Relaxed structures: amorphous Hf89Ti11 oxide

A learned potential made each cell by melting and quenching, and DFT then relaxed it at 0 K.

A cell of the glass, with its volume free (Hf30O68Ti4), relaxed in r2SCAN+rVV10:
102
Lattice="10.7209 0 0 0 10.7209 0 0 0 10.7209" pbc="T T T"
Hf 2.631 1.428 0.243
Ti 3.047 4.872 0.306
O 6.471 6.218 0.317
O 9.793 8.678 0.293
O 1.715 10.21 0.374
Hf 0.191 6.816 0.54
O 8.147 10.69 0.478
Hf 7.28 1.833 0.745
O 7.25 3.837 0.714
Hf 10.384 10.696 0.823
Hf 0.022 3.486 0.88
O 2.328 6.459 1.002
Hf 2.499 8.501 1.183
O 2.141 3.256 1.342
O 9.379 1.903 1.405
Ti 7.795 9.121 1.552
O 4.256 4.836 1.776
O 10.506 5.327 1.806
O 3.622 1.109 1.998
Hf 6.39 5.138 2.029
O 0.686 8.103 2.15
O 0.848 0.794 2.381
O 6.316 1.396 2.432
O 9.388 10.12 2.565
O 6.362 9.407 2.718
O 8.344 7.874 2.826
O 3.449 8.955 2.832
O 0.314 3.19 2.961
O 7.924 5.243 3.204
Hf 2.149 2.041 3.259
Hf 4.688 10.594 3.285
O 5.48 6.6 3.369
Hf 9.899 1.349 3.617
Hf 0.748 5.187 3.601
O 2.469 6.395 3.619
O 5.618 3.812 3.756
Hf 10.214 8.496 3.796
O 8.624 2.928 3.893
Hf 4.119 5.128 3.969
Hf 6.777 2.172 4.274
O 2.503 3.862 4.348
O 10.215 6.509 4.268
Hf 6.785 7.882 4.291
O 2.948 0.521 4.424
Ti 3.188 7.929 4.507
O 8.16 0.629 4.629
O 4.806 8.934 4.828
O 10.518 10.295 4.845
O 5.523 0.726 4.93
O 0.85 1.819 4.963
Hf 8.597 4.701 5.002
O 1.693 8.662 5.02
O 10.624 4.339 5.293
O 8.932 8.415 5.386
O 7.373 6.288 5.492
O 3.982 6.288 5.666
O 7.279 3.264 6.022
Hf 1.541 10.7 5.958
O 6.795 8.777 6.175
Hf 8.72 10.287 6.207
Hf 1.481 3.404 6.261
Hf 5.328 10.141 6.574
O 3.351 10 6.862
O 9.996 0.854 7.037
O 3.452 3.718 7.061
Hf 8.198 7.216 7.107
O 1.991 1.629 7.223
O 7.136 0.389 7.272
O 1.593 5.483 7.273
O 5.008 1.548 7.409
O 8.694 5.167 7.575
Hf 3.487 5.721 7.582
O 10.212 7.206 7.589
Hf 6.764 2.449 7.764
O 0.167 3.402 7.754
O 1.092 9.589 7.759
O 3.843 7.616 8.126
O 8.506 9.099 8.124
Ti 3.5 2.131 8.199
Hf 10.575 5.302 8.445
O 6.814 6.742 8.512
O 5.497 9.438 8.558
Hf 2.878 9.286 8.748
Hf 10.095 1.852 8.772
O 6.315 4.004 8.805
Hf 10.381 8.745 8.942
O 8.141 1.75 9.141
O 3.262 0.534 9.274
Hf 7.146 10.331 9.342
O 10.12 10.689 9.517
Hf 7.685 5.103 9.703
O 4.041 5.649 9.659
Hf 5.4 7.511 9.725
O 3.316 3.037 9.812
O 1.354 7.927 9.84
O 9.474 3.822 9.888
O 9.445 6.395 9.911
O 5.999 1.085 10.149
O 1.052 4.962 10.225
O 0.692 1.876 10.419
O 3.935 8.672 10.563
O 6.819 8.728 10.686

A cell of the glass, with its volume free (Hf30O68Ti4), relaxed in r2SCAN+rVV10:
102
Lattice="10.8943 0 0 0 10.8943 0 0 0 10.8943" pbc="T T T"
O 2.38 2.07 0.106
O 7.667 2.831 0.144
O 6.778 10.497 0.237
Hf 0.402 2.751 0.31
O 9.193 6.484 0.343
Ti 8.441 4.453 0.353
O 6.831 5.434 0.408
Hf 0.161 10.362 0.532
Hf 3.354 0.453 0.926
O 4.515 7.244 0.941
O 2.037 9.937 1.002
O 3.182 5.088 1.235
Ti 7.814 7.15 1.4
O 5.246 1.338 1.543
Hf 5.249 5.362 1.578
O 4.632 9.671 1.623
O 0.228 1.265 1.716
O 0.942 3.81 2.041
O 8.92 4.286 2.044
O 10.507 9.381 2.183
O 7.697 8.809 2.386
Hf 6.523 10.465 2.361
O 2.023 7.307 2.475
O 8.113 0.708 2.596
O 2.862 1.169 2.715
O 5.46 3.803 2.798
O 6.601 6.391 2.776
Hf 4.017 8.11 2.881
Hf 0.088 7.798 3.138
Hf 2.251 5.25 3.182
O 9.111 6.92 3.211
Hf 1.184 2.173 3.316
Hf 4.506 2.124 3.446
O 4.226 6.084 3.469
O 5.728 8.809 3.84
O 2.756 3.447 3.911
Hf 9.507 4.576 3.918
O 0.346 5.745 3.9
O 5.561 0.465 3.977
O 10.184 2.696 4.049
Hf 9.311 0.714 4.098
O 3.287 9.349 4.213
O 0.523 0.455 4.262
Hf 7.679 8.051 4.394
Hf 5.798 4.978 4.59
O 7.754 4.521 4.897
O 8.982 9.667 4.85
O 0.608 8.437 4.983
O 3.152 1.038 5.237
O 5.163 2.905 5.199
Hf 1.801 10.196 5.29
O 2.324 6.054 5.419
O 8.1 1.326 5.49
Hf 4.983 10.105 5.463
O 6.677 6.687 5.565
O 9.182 7.242 5.876
O 10.061 4.803 6.057
Hf 0.42 6.435 6.122
O 6.586 9.12 6.16
O 4.964 5.081 6.299
Ti 4.12 2.002 6.442
Hf 9.812 9.138 6.742
O 3.288 9.748 6.719
Hf 8.086 5.577 6.81
O 0.577 10.469 6.842
O 5.301 0.738 6.855
Hf 3.312 5.588 7.141
O 10.252 2.204 7.333
O 3.339 3.463 7.344
Hf 8.255 1.722 7.359
O 4.268 7.372 7.379
Ti 6.016 7.716 7.409
O 1.17 5.273 7.613
O 0.242 7.856 7.643
O 8.209 3.693 7.691
O 9.238 10.793 7.939
Hf 10.452 4.104 8.13
O 6.797 6.313 8.147
O 2.632 1.144 8.241
O 8.615 8.376 8.232
Hf 0.515 0.926 8.419
O 9.461 5.864 8.386
Hf 3.032 10.001 8.679
O 6.045 9.1 8.779
O 7.194 0.921 8.928
O 1.008 2.986 9.147
Hf 3.087 3.123 9.297
O 3.208 5.238 9.339
Hf 7.928 9.888 9.386
O 1.2 10.13 9.44
Hf 10.051 7.399 9.543
O 3.472 8.272 9.764
O 4.906 2.811 9.892
O 4.328 10.781 10.064
O 10.452 1.108 10.224
O 9.993 4.024 10.245
O 9.609 9.263 10.431
O 0.887 7.021 10.462
Hf 6.265 1.606 10.583
Hf 2.744 6.609 10.723
Hf 5.255 8.876 10.663
O 7.061 8.024 10.886
